Relaxed structures: Cmcm KCuO2(010) on Pm-3m BaSnO3(100)

4 cells of KCuO2(010) on 5 of BaSnO3(100), with [100] along [010]; the film is strained by −4.1% and −4.7% in the plane and +3.0% along its normal. The learned potential PET-MAD placed the film on the substrate, for up to three pairs of terminations. DFT then relaxed up to 6 Å on each side of the interface, with the rest of the substrate held and the rest of the film rigid, and the same atoms of each slab alone.

The interface (25 Ba, 32 Cu, 32 K, 139 O and 25 Sn atoms), relaxed in r2SCAN+rVV10:
253
Lattice="4.1233 0 0 0 20.6164 0 0 0 56" pbc="T T F"
O 2.059 2.06 6.678
O 2.059 6.183 6.678
O 2.059 10.307 6.678
O 2.059 14.43 6.678
O 2.059 18.553 6.678
Ba 0.001 -0.001 6.802
Ba 0.001 4.122 6.802
Ba 0.001 8.245 6.802
Ba 0.001 12.369 6.802
Ba 0.001 16.492 6.802
O 2.062 -0.002 8.739
O 0 2.06 8.738
Sn 2.061 2.059 8.717
O 2.062 4.122 8.739
O 0 6.183 8.738
Sn 2.061 6.183 8.717
O 2.062 8.245 8.739
O 0 10.307 8.738
Sn 2.061 10.306 8.717
O 2.062 12.368 8.739
O 0 14.43 8.738
Sn 2.061 14.429 8.717
O 2.062 16.491 8.739
O 0 18.553 8.738
Sn 2.061 18.552 8.717
O 2.061 2.062 10.788
Ba 4.121 4.12 10.817
O 2.061 6.185 10.788
Ba 4.121 8.244 10.817
O 2.061 10.309 10.788
Ba 4.121 12.367 10.817
O 2.061 14.432 10.788
Ba 4.121 16.49 10.817
O 2.061 18.555 10.788
Ba 4.121 20.614 10.817
O 2.062 0 12.851
O 0 2.062 12.851
Sn 2.062 2.062 12.851
O 2.062 4.123 12.851
O 0 6.185 12.851
Sn 2.062 6.185 12.851
O 2.062 8.246 12.851
O 0 10.308 12.851
Sn 2.062 10.308 12.851
O 2.062 12.37 12.851
O 0 14.431 12.851
Sn 2.062 14.431 12.851
O 2.062 16.493 12.851
O 0 18.555 12.851
Sn 2.062 18.555 12.851
Ba 0 0 14.913
O 2.062 2.062 14.913
Ba 0 4.123 14.913
O 2.062 6.185 14.913
Ba 0 8.246 14.913
O 2.062 10.308 14.913
Ba 0 12.37 14.913
O 2.062 14.431 14.913
Ba 0 16.493 14.913
O 2.062 18.555 14.913
O 2.062 0 16.974
O 0 2.062 16.974
Sn 2.062 2.062 16.974
O 2.062 4.123 16.974
O 0 6.185 16.974
Sn 2.062 6.185 16.974
O 2.062 8.246 16.974
O 0 10.308 16.974
Sn 2.062 10.308 16.974
O 2.062 12.37 16.974
O 0 14.431 16.974
Sn 2.062 14.431 16.974
O 2.062 16.493 16.974
O 0 18.555 16.974
Sn 2.062 18.555 16.974
Ba 0 0 19.036
O 2.062 2.062 19.036
Ba 0 4.123 19.036
O 2.062 6.185 19.036
Ba 0 8.246 19.036
O 2.062 10.308 19.036
Ba 0 12.37 19.036
O 2.062 14.431 19.036
Ba 0 16.493 19.036
O 2.062 18.555 19.036
O 0 2.036 21.08
Sn 2.061 2.081 21.075
O 2.062 4.126 21.091
O 0.001 6.175 21.106
Sn 2.063 6.193 21.134
O 2.062 8.242 21.088
O 0.001 10.32 21.082
Sn 2.063 10.294 21.108
O 2.062 12.376 21.084
Sn 2.062 14.42 21.085
O 0 14.458 21.102
O 2.062 16.495 21.093
O 0 18.544 21.109
Sn 2.062 18.552 21.078
O 2.061 20.608 21.085
Ba 4.122 0.015 23.09
O 2.06 2.012 23.112
Ba 0.001 12.288 23.145
Ba 0.001 16.472 23.118
Ba 0.001 4.24 23.198
O 2.065 6.152 23.23
Ba 0.002 8.22 23.213
O 2.064 10.352 23.161
O 2.062 14.479 23.15
O 2.062 18.547 23.151
O 2.062 8.251 24.985
O 4.12 2.015 25.126
Sn 2.057 2.077 25.105
O 2.057 4.096 25.149
O 0.003 10.309 25.112
O 2.06 12.379 25.117
O 2.061 20.612 25.148
Sn 2.062 14.415 25.164
O 2.064 16.497 25.162
Sn 2.063 18.552 25.161
O 0.006 6.111 25.328
Sn 2.064 10.225 25.27
O 0 14.446 25.276
O 0.002 18.573 25.284
Sn 2.067 6.3 25.448
K 4.112 12.2 26.803
K 0.001 0.152 26.91
K 4.097 3.91 26.884
K 0.01 16.496 27.005
O 2.163 7.256 27.532
O 2.084 10.159 27.477
O 2.034 2.222 27.897
O 2.016 4.825 27.852
O 2.038 12.761 27.924
O 2.066 15.207 28.011
O 2.078 17.785 28.039
O 2.061 20.294 28.105
Cu 2.156 8.72 28.659
Cu 2.086 11.322 28.946
Cu 2.113 6.161 28.968
Cu 2.045 3.582 29.128
Cu 2.071 13.908 29.228
Cu 2.073 1.013 29.266
Cu 2.091 16.472 29.293
Cu 2.105 19.035 29.31
O 2.213 7.564 30.046
O 2.166 9.917 30.008
O 2.058 4.937 30.322
O 2.079 12.479 30.349
O 2.073 2.366 30.446
O 2.096 15.15 30.524
O 2.134 17.748 30.55
O 2.126 20.354 30.539
K 0.112 8.746 31.309
K 0.011 3.627 31.56
K 0.029 13.859 31.582
K 0.061 19.05 31.638
K 2.127 1.013 32.724
K 2.127 6.167 32.724
K 2.127 11.321 32.724
K 2.127 16.475 32.724
O 0.063 2.286 33.867
O 0.065 4.893 33.868
O 0.063 7.44 33.867
O 0.065 10.047 33.868
O 0.063 12.595 33.867
O 0.065 15.201 33.868
O 0.063 17.749 33.867
O 0.065 20.355 33.868
Cu 0.066 3.59 35.106
Cu 0.066 8.744 35.106
Cu 0.066 13.898 35.106
Cu 0.066 19.052 35.106
Cu 0.066 1.013 35.151
Cu 0.066 6.167 35.151
Cu 0.066 11.321 35.151
Cu 0.066 16.475 35.151
O 0.065 2.316 36.39
O 0.066 4.863 36.39
O 0.065 7.47 36.39
O 0.066 10.017 36.39
O 0.065 12.624 36.39
O 0.066 15.171 36.39
O 0.065 17.778 36.39
O 0.066 20.326 36.39
K 2.128 3.59 37.532
K 2.128 8.744 37.532
K 2.128 13.898 37.532
K 2.128 19.052 37.532
K 0.066 1.013 38.696
K 0.066 6.167 38.696
K 0.066 11.321 38.696
K 0.066 16.475 38.696
O 2.125 2.286 39.838
O 2.127 4.893 39.839
O 2.125 7.44 39.838
O 2.127 10.047 39.839
O 2.125 12.595 39.838
O 2.127 15.201 39.839
O 2.125 17.749 39.838
O 2.127 20.355 39.839
Cu 2.127 1.013 41.122
Cu 2.127 3.59 41.078
Cu 2.127 6.167 41.122
Cu 2.127 8.744 41.078
Cu 2.127 11.321 41.122
Cu 2.127 13.898 41.078
Cu 2.127 16.475 41.122
Cu 2.127 19.052 41.078
O 2.126 2.316 42.362
O 2.127 4.863 42.361
O 2.126 7.47 42.362
O 2.127 10.017 42.361
O 2.126 12.624 42.362
O 2.127 15.171 42.361
O 2.126 17.778 42.362
O 2.127 20.326 42.361
K 0.066 3.59 43.504
K 0.066 8.744 43.504
K 0.066 13.898 43.504
K 0.066 19.052 43.504
K 2.134 1.01 44.658
K 2.134 6.164 44.658
K 2.134 11.318 44.658
K 2.134 16.472 44.658
O 0.063 2.281 45.798
O 0.07 4.896 45.799
O 0.063 7.435 45.798
O 0.07 10.05 45.799
O 0.063 12.589 45.798
O 0.07 15.204 45.799
O 0.063 17.744 45.798
O 0.07 20.358 45.799
Cu 0.07 3.589 47.026
Cu 0.07 8.743 47.026
Cu 0.07 13.897 47.026
Cu 0.07 19.051 47.026
Cu 0.07 1.012 47.079
Cu 0.07 6.167 47.079
Cu 0.07 11.321 47.079
Cu 0.07 16.475 47.079
O 0.071 2.317 48.307
O 0.076 4.862 48.307
O 0.071 7.472 48.307
O 0.076 10.016 48.307
O 0.071 12.626 48.307
O 0.076 15.17 48.307
O 0.071 17.78 48.307
O 0.076 20.324 48.307
K 2.135 3.589 49.314
K 2.135 8.743 49.314
K 2.135 13.897 49.314
K 2.135 19.052 49.314

The strained slab of Cmcm KCuO2(010) alone (32 Cu, 32 K and 64 O atoms), relaxed in r2SCAN+rVV10:
128
Lattice="4.1233 0 0 0 20.6164 0 0 0 35.84" pbc="T T F"
K 0.248 1.005 6.7
K 4.011 6.16 6.701
K 0.246 11.315 6.702
K 4.004 16.467 6.702
O 2.317 2.28 7.715
O 1.935 4.885 7.716
O 1.939 7.434 7.716
O 2.322 10.04 7.716
O 2.316 12.589 7.717
O 1.923 15.193 7.717
O 1.937 17.742 7.716
O 2.324 20.347 7.715
Cu 2.127 3.582 8.935
Cu 2.134 8.737 8.935
Cu 2.118 13.891 8.936
Cu 2.137 19.044 8.935
Cu 2.293 1.005 8.994
Cu 1.969 6.16 8.994
Cu 2.289 11.314 8.995
Cu 1.963 16.468 8.995
O 2.226 2.316 10.213
O 2.03 4.849 10.214
O 2.039 7.47 10.214
O 2.233 10.003 10.214
O 2.22 12.624 10.214
O 2.016 15.157 10.215
O 2.044 17.778 10.214
O 2.24 20.311 10.213
K 0.067 3.582 11.381
K 0.074 8.736 11.381
K 0.059 13.89 11.383
K 0.08 19.045 11.381
K 2.138 1.005 12.527
K 2.138 6.159 12.527
K 2.138 11.313 12.527
K 2.138 16.467 12.527
O 0.074 2.278 13.669
O 0.076 4.885 13.67
O 0.074 7.432 13.669
O 0.076 10.039 13.67
O 0.074 12.586 13.669
O 0.076 15.193 13.67
O 0.074 17.741 13.669
O 0.076 20.347 13.67
Cu 0.076 3.581 14.909
Cu 0.076 8.736 14.909
Cu 0.076 13.89 14.909
Cu 0.076 19.044 14.909
Cu 0.076 1.005 14.953
Cu 0.076 6.159 14.953
Cu 0.076 11.313 14.953
Cu 0.076 16.467 14.953
O 0.075 2.308 16.192
O 0.077 4.855 16.192
O 0.075 7.462 16.192
O 0.077 10.009 16.192
O 0.075 12.616 16.192
O 0.077 15.163 16.192
O 0.075 17.77 16.192
O 0.077 20.317 16.192
K 2.139 3.582 17.334
K 2.139 8.736 17.334
K 2.139 13.89 17.334
K 2.139 19.044 17.334
K 0.076 1.005 18.498
K 0.076 6.159 18.498
K 0.076 11.313 18.498
K 0.076 16.467 18.498
O 2.136 2.278 19.641
O 2.137 4.885 19.642
O 2.136 7.432 19.641
O 2.137 10.039 19.642
O 2.136 12.586 19.641
O 2.137 15.193 19.642
O 2.136 17.741 19.641
O 2.137 20.347 19.642
Cu 2.138 1.005 20.924
Cu 2.138 3.581 20.88
Cu 2.138 6.159 20.924
Cu 2.138 8.736 20.88
Cu 2.138 11.313 20.924
Cu 2.138 13.89 20.88
Cu 2.138 16.467 20.924
Cu 2.138 19.044 20.88
O 2.137 2.308 22.164
O 2.138 4.855 22.163
O 2.137 7.462 22.164
O 2.138 10.009 22.163
O 2.137 12.616 22.164
O 2.138 15.163 22.163
O 2.137 17.77 22.164
O 2.138 20.317 22.163
K 0.077 3.582 23.306
K 0.077 8.736 23.306
K 0.077 13.89 23.306
K 0.077 19.044 23.306
K 2.144 1.002 24.46
K 2.144 6.156 24.46
K 2.144 11.31 24.46
K 2.144 16.464 24.46
O 0.073 2.273 25.6
O 0.08 4.888 25.601
O 0.073 7.427 25.6
O 0.08 10.042 25.601
O 0.073 12.581 25.6
O 0.08 15.196 25.601
O 0.073 17.735 25.6
O 0.08 20.35 25.601
Cu 0.081 3.581 26.828
Cu 0.081 8.735 26.828
Cu 0.081 13.889 26.828
Cu 0.081 19.043 26.828
Cu 0.08 1.004 26.881
Cu 0.08 6.158 26.881
Cu 0.08 11.312 26.881
Cu 0.08 16.467 26.881
O 0.081 2.309 28.11
O 0.087 4.853 28.11
O 0.081 7.463 28.11
O 0.087 10.008 28.11
O 0.081 12.618 28.11
O 0.087 15.162 28.11
O 0.081 17.772 28.11
O 0.087 20.316 28.11
K 2.146 3.581 29.117
K 2.146 8.735 29.117
K 2.146 13.889 29.117
K 2.146 19.044 29.117

The interface (25 Ba, 32 Cu, 32 K, 139 O and 25 Sn atoms), relaxed in r2SCAN+rVV10:
253
Lattice="4.1233 0 0 0 20.6164 0 0 0 57.6" pbc="T T F"
O 2.064 -0.002 7.227
Sn 2.06 2.06 7.246
O 4.122 2.059 7.227
O 2.064 4.122 7.227
Sn 2.06 6.184 7.246
O 4.122 6.182 7.227
O 2.064 8.245 7.227
Sn 2.06 10.307 7.246
O 4.122 10.306 7.227
O 2.064 12.368 7.227
Sn 2.06 14.43 7.246
O 4.122 14.429 7.227
O 2.064 16.491 7.227
Sn 2.06 18.553 7.246
O 4.122 18.552 7.227
Ba 4.122 4.12 9.218
Ba 4.122 8.243 9.218
Ba 4.122 12.366 9.218
Ba 4.122 16.49 9.218
Ba 4.122 20.613 9.218
O 2.062 2.061 9.272
O 2.062 6.184 9.272
O 2.062 10.307 9.272
O 2.062 14.43 9.272
O 2.062 18.554 9.272
O 2.064 -0.002 11.329
O 0.001 2.061 11.328
Sn 2.062 2.06 11.334
O 2.064 4.122 11.329
O 0.001 6.184 11.328
Sn 2.062 6.183 11.334
O 2.064 8.245 11.329
O 0.001 10.308 11.328
Sn 2.062 10.306 11.334
O 2.064 12.368 11.329
O 0.001 14.431 11.328
Sn 2.062 14.43 11.334
O 2.064 16.491 11.329
O 0.001 18.554 11.328
Sn 2.062 18.553 11.334
Ba 0 0 13.388
O 2.062 2.062 13.388
Ba 0 4.123 13.388
O 2.062 6.185 13.388
Ba 0 8.246 13.388
O 2.062 10.308 13.388
Ba 0 12.37 13.388
O 2.062 14.431 13.388
Ba 0 16.493 13.388
O 2.062 18.555 13.388
O 2.062 0 15.45
O 0 2.062 15.45
Sn 2.062 2.062 15.45
O 2.062 4.123 15.45
O 0 6.185 15.45
Sn 2.062 6.185 15.45
O 2.062 8.246 15.45
O 0 10.308 15.45
Sn 2.062 10.308 15.45
O 2.062 12.37 15.45
O 0 14.431 15.45
Sn 2.062 14.431 15.45
O 2.062 16.493 15.45
O 0 18.555 15.45
Sn 2.062 18.555 15.45
Ba 0 0 17.512
O 2.062 2.062 17.512
Ba 0 4.123 17.512
O 2.062 6.185 17.512
Ba 0 8.246 17.512
O 2.062 10.308 17.512
Ba 0 12.37 17.512
O 2.062 14.431 17.512
Ba 0 16.493 17.512
O 2.062 18.555 17.512
O 2.062 0 19.573
O 0 2.062 19.573
Sn 2.062 2.062 19.573
O 2.062 4.123 19.573
O 0 6.185 19.573
Sn 2.062 6.185 19.573
O 2.062 8.246 19.573
O 0 10.308 19.573
Sn 2.062 10.308 19.573
O 2.062 12.37 19.573
O 0 14.431 19.573
Sn 2.062 14.431 19.573
O 2.062 16.493 19.573
O 0 18.555 19.573
Sn 2.062 18.555 19.573
Ba 0.001 0.01 21.635
O 2.062 2.053 21.641
Ba 0.001 4.123 21.644
O 2.062 6.2 21.641
Ba 0.001 8.235 21.628
O 2.062 10.3 21.627
Ba 0.001 12.358 21.587
O 2.062 14.438 21.608
Ba 0.001 16.512 21.597
O 2.062 18.556 21.633
O 2.063 12.38 23.627
O 0.002 14.431 23.637
Sn 2.063 14.432 23.65
O 0.002 2.049 23.698
Sn 2.064 2.057 23.725
O 2.063 4.128 23.707
O 0.002 6.209 23.7
Sn 2.064 6.197 23.726
O 2.064 8.271 23.73
O 0.002 10.334 23.684
Sn 2.063 10.324 23.697
O 2.063 16.482 23.662
O 0.002 18.528 23.695
Sn 2.063 18.541 23.71
O 2.063 20.599 23.725
Ba 0.002 12.459 25.555
Ba 0.002 16.372 25.599
O 2.063 2.061 25.745
Ba 0.004 4.14 25.711
O 2.063 6.195 25.747
Ba 0.004 8.377 25.691
O 2.064 10.39 25.735
O 2.063 14.412 25.681
O 2.064 18.5 25.745
Ba 0.004 20.511 25.7
K 2.067 11.796 28.041
K 2.066 17.335 28.065
K 2.081 1.73 28.168
K 2.076 6.715 28.152
O 0.004 13.216 28.937
O 4.121 15.889 28.936
O 0.026 0.399 29.014
O 0.013 2.96 29.039
O 0.011 5.519 29.038
O 0.018 8.08 28.996
O 0.002 10.672 28.994
O 0.003 18.439 29.009
Cu 0.017 14.551 30.142
Cu 0.024 9.388 30.224
Cu 0.015 11.97 30.246
Cu 0.039 19.713 30.244
Cu 0.029 1.669 30.308
Cu 0.017 4.242 30.274
Cu 0.021 6.816 30.297
Cu 0.017 17.132 30.252
O 0.033 13.296 31.442
O 0.029 15.804 31.444
O 0.063 0.359 31.527
O 0.021 2.966 31.543
O 0.021 5.522 31.538
O 0.038 8.129 31.511
O 0.03 10.672 31.49
O 0.051 18.424 31.503
K 2.092 14.55 32.622
K 2.084 4.245 32.687
K 2.095 9.404 32.66
K 2.115 19.698 32.67
K 0.047 1.666 33.817
K 0.047 6.82 33.817
K 0.047 11.974 33.817
K 0.047 17.128 33.817
O 2.108 0.392 34.96
O 2.106 2.939 34.959
O 2.108 5.546 34.96
O 2.106 8.093 34.959
O 2.108 10.7 34.96
O 2.106 13.248 34.959
O 2.108 15.854 34.96
O 2.106 18.402 34.959
Cu 2.109 1.666 36.243
Cu 2.109 4.242 36.199
Cu 2.109 6.82 36.243
Cu 2.109 9.396 36.199
Cu 2.109 11.974 36.243
Cu 2.109 14.55 36.199
Cu 2.109 17.128 36.243
Cu 2.109 19.705 36.199
O 2.109 0.362 37.482
O 2.108 2.969 37.483
O 2.109 5.516 37.482
O 2.108 8.123 37.483
O 2.109 10.67 37.482
O 2.108 13.277 37.483
O 2.109 15.824 37.482
O 2.108 18.431 37.483
K 0.048 4.243 38.624
K 0.048 9.397 38.624
K 0.048 14.551 38.624
K 0.048 19.705 38.624
K 2.109 1.666 39.788
K 2.109 6.82 39.788
K 2.109 11.974 39.788
K 2.109 17.128 39.788
O 0.046 0.392 40.932
O 0.045 2.939 40.931
O 0.046 5.546 40.932
O 0.045 8.093 40.931
O 0.046 10.7 40.932
O 0.045 13.248 40.931
O 0.046 15.854 40.932
O 0.045 18.402 40.931
Cu 0.047 1.666 42.215
Cu 0.047 4.242 42.17
Cu 0.047 6.82 42.215
Cu 0.047 9.396 42.17
Cu 0.047 11.974 42.215
Cu 0.047 14.55 42.17
Cu 0.047 17.128 42.215
Cu 0.047 19.705 42.17
O 0.047 0.362 43.453
O 0.046 2.969 43.454
O 0.047 5.516 43.453
O 0.046 8.123 43.454
O 0.047 10.67 43.453
O 0.046 13.277 43.454
O 0.047 15.824 43.453
O 0.046 18.431 43.454
K 2.109 4.243 44.596
K 2.109 9.397 44.596
K 2.109 14.551 44.596
K 2.109 19.705 44.596
K 0.054 1.663 45.75
K 0.054 6.817 45.75
K 0.054 11.971 45.75
K 0.054 17.125 45.75
O 2.112 0.395 46.891
O 2.106 2.934 46.89
O 2.112 5.549 46.891
O 2.106 8.088 46.89
O 2.112 10.703 46.891
O 2.106 13.242 46.89
O 2.112 15.857 46.891
O 2.106 18.396 46.89
Cu 2.113 4.242 48.118
Cu 2.113 9.396 48.118
Cu 2.113 14.55 48.118
Cu 2.113 19.704 48.118
Cu 2.112 1.665 48.172
Cu 2.112 6.819 48.172
Cu 2.112 11.973 48.172
Cu 2.112 17.128 48.172
O 2.119 0.36 49.4
O 2.114 2.97 49.4
O 2.119 5.514 49.4
O 2.114 8.124 49.4
O 2.119 10.668 49.4
O 2.114 13.278 49.4
O 2.119 15.823 49.4
O 2.114 18.433 49.4
K 0.055 4.242 50.407
K 0.055 9.396 50.407
K 0.055 14.55 50.407
K 0.055 19.704 50.407
